Relaxed surfaces of MgMnTiO4 (Imma)

Miller indices refer to the conventional cell with roughly a = 6.0 Å, b = 6.1 Å, c = 8.6 Å. A slab's termination, or an adsorbate's site, needn't be the most stable one. Unless it was free, the lattice is the bulk crystal's, which may come from another functional.

A (001) slab (8 Mg, 8 Mn, 32 O and 8 Ti atoms), relaxed in r2SCAN with the first 28 atoms held:
56
Lattice="5.9355 0 0 0 6.0057 0 0 0 31.0513" pbc="T T F"
Mg 1.484 3.003 11.735
O 4.452 1.452 12.47
O 4.452 4.553 12.47
Mn 0 0 12.716
Mn 2.968 0 12.716
O 1.484 1.452 12.962
O 1.484 4.553 12.962
Mg 4.452 3.003 13.696
O 0.149 0 14.931
O 2.819 0 14.931
Ti 1.484 1.501 14.909
O 0.149 3.003 14.887
O 2.819 3.003 14.887
Ti 1.484 4.504 14.909
Mg 4.452 0 16.121
O 1.484 1.55 16.855
O 1.484 4.455 16.855
Mn 0 3.003 17.101
Mn 2.968 3.003 17.101
O 4.452 1.55 17.348
O 4.452 4.455 17.348
Mg 1.484 0 18.082
O 3.117 0 19.272
O 5.786 0 19.272
Ti 4.452 1.501 19.294
O 3.117 3.003 19.316
O 5.786 3.003 19.316
Ti 4.452 4.504 19.294
O 1.483 1.445 8.151
O 1.483 4.561 8.151
Mn 0.14 3.003 8.357
Mn 2.827 3.003 8.357
Mg 0.102 0 8.483
Mg 2.864 0 8.484
O 4.451 1.465 8.551
O 4.451 4.54 8.551
O 3.172 0 10.506
O 5.731 0 10.506
O 3.117 3.003 10.522
O 5.786 3.003 10.523
Ti 4.452 1.505 10.555
Ti 4.452 4.501 10.555
Mg 1.484 3.003 20.426
O 4.452 1.5 21.249
O 4.452 4.505 21.249
Mn 3.058 0 21.54
Mn 5.846 0 21.539
O 1.484 1.454 21.632
O 1.484 4.552 21.632
Mg 4.452 3.003 22.623
Ti 1.484 1.507 23.462
Ti 1.484 4.499 23.462
O 0.254 0 23.645
O 2.713 0 23.646
O 0.221 3.003 23.659
O 2.746 3.003 23.659

A (121) slab (20 Mg, 20 Mn, 80 O and 20 Ti atoms), relaxed in r2SCAN with the first 48 atoms held:
140
Lattice="10.6299 0 0 -3.8438 11.5521 0 0 0 27.3881" pbc="T T F"
O -0.095 4.779 11.396
O -2.016 10.555 11.396
Ti 2.657 0.762 11.898
Ti 0.736 6.538 11.898
O 3.488 2.522 12.4
O 2.369 5.63 12.442
O 1.566 8.298 12.4
O 0.447 11.406 12.442
O 8.091 5.391 12.585
O 6.169 11.167 12.585
O 8.803 2.675 12.656
O 6.881 8.451 12.656
Mg 6.202 4.888 12.886
Mg 4.281 10.664 12.886
Mn 0 1.525 13.171
Mn 5.315 1.525 13.171
Ti -0.961 4.413 13.171
Mn -1.922 7.301 13.171
Mn 3.393 7.301 13.171
Ti -2.883 10.189 13.171
Mg 2.506 3.938 13.455
Mg 0.584 9.714 13.455
O 1.827 0.375 13.686
O -0.095 6.151 13.686
O 0.617 3.435 13.757
O -1.304 9.211 13.757
O 7.142 0.528 13.942
O 6.339 3.196 13.9
O 5.22 6.304 13.942
O 4.417 8.972 13.9
Ti 7.972 2.287 14.444
Ti 6.051 8.063 14.444
O 8.803 4.046 14.946
O 6.881 9.822 14.946
O 9.606 1.378 14.988
O 7.684 7.154 14.988
O 4.698 1.14 15.131
O 2.776 6.916 15.131
O 3.488 4.2 15.202
O 1.566 9.976 15.202
Mg 2.809 0.637 15.432
Mg 0.887 6.413 15.432
Ti 6.276 0.162 15.717
Mn 0 3.05 15.717
Mn 5.315 3.05 15.717
Ti 4.354 5.938 15.717
Mn -1.922 8.826 15.717
Mn 3.393 8.826 15.717
O 3.874 2.048 7.31
O 1.952 7.825 7.31
O 7.977 2.34 7.506
O 6.055 8.116 7.506
O 6.988 5.45 7.736
O 5.066 11.226 7.736
Mg 5.92 1.75 7.785
Mg 3.998 7.526 7.784
Mn 3.745 3.883 7.879
Mn 1.823 9.659 7.879
Mn 8.749 4.325 8.072
Mn 6.827 10.101 8.072
Ti 9.426 1.55 8.273
Ti 7.504 7.326 8.272
O 0.668 0.539 8.458
Mg 2.495 1.308 8.471
O -1.253 6.315 8.459
Mg 0.573 7.084 8.471
O 4.31 5.715 8.573
O 2.388 11.491 8.573
O -0.3 3.113 8.711
O -2.222 8.889 8.71
O 5.412 3.254 8.996
O 3.49 9.03 8.996
Ti 6.115 4.995 9.265
Ti 4.193 10.77 9.265
O 2.763 3.63 9.776
O 0.841 9.406 9.776
O 8.693 1.048 9.933
O 6.771 6.824 9.933
O 7.716 4.182 9.973
O 5.794 9.958 9.973
O 3.508 1.058 10.161
O 1.586 6.834 10.161
Mg 0.846 3.385 10.305
Mg -1.076 9.161 10.305
Mn 3.341 5.692 10.493
Mn 1.419 11.468 10.493
Mn 0.076 0.034 10.559
Mn -1.846 5.81 10.559
Ti 4.399 2.914 10.69
Ti 2.477 8.69 10.69
Mg 7.77 2.482 10.962
Mg 5.848 8.258 10.962
O 5.912 1.864 11.208
O 5.106 4.619 11.189
O 3.99 7.64 11.208
O 3.184 10.395 11.189
O 1.028 1.686 11.331
O -0.893 7.462 11.331
Mg 7.795 5.46 15.915
Mg 5.873 11.236 15.915
O 7.14 1.929 16.222
O 5.218 7.705 16.222
O 5.933 4.957 16.294
O 4.011 10.733 16.294
O 1.893 2.081 16.458
O 1.057 4.768 16.461
O -0.029 7.857 16.458
O -0.865 10.544 16.461
Ti 2.612 3.745 17.001
Ti 0.69 9.521 17.001
O 3.549 5.564 17.498
O 1.627 11.34 17.498
O 0.035 0.05 17.619
O 4.345 2.932 17.62
O -1.886 5.827 17.62
O 2.423 8.709 17.62
O -0.635 2.773 17.753
O -2.557 8.549 17.753
Mg 8.071 2.367 18.007
Mg 6.149 8.143 18.007
Mg 4.243 1.106 18.186
Mg 2.321 6.882 18.186
Mn 0.012 4.605 18.26
Mn 5.313 4.576 18.281
Mn -1.91 10.381 18.26
Mn 3.391 10.352 18.281
Ti 1.011 1.724 18.519
Ti -0.91 7.5 18.519
O 1.78 3.433 18.702
O -0.141 9.209 18.702
O 2.51 0.651 18.803
O 0.588 6.427 18.803
O 8.021 0.618 18.914
O 6.099 6.394 18.914
O 7.242 3.853 19.019
O 5.32 9.629 19.019
Ti 7.696 5.627 19.138
Ti 5.775 11.403 19.138
O 0.099 1.061 19.978
O -1.823 6.837 19.978
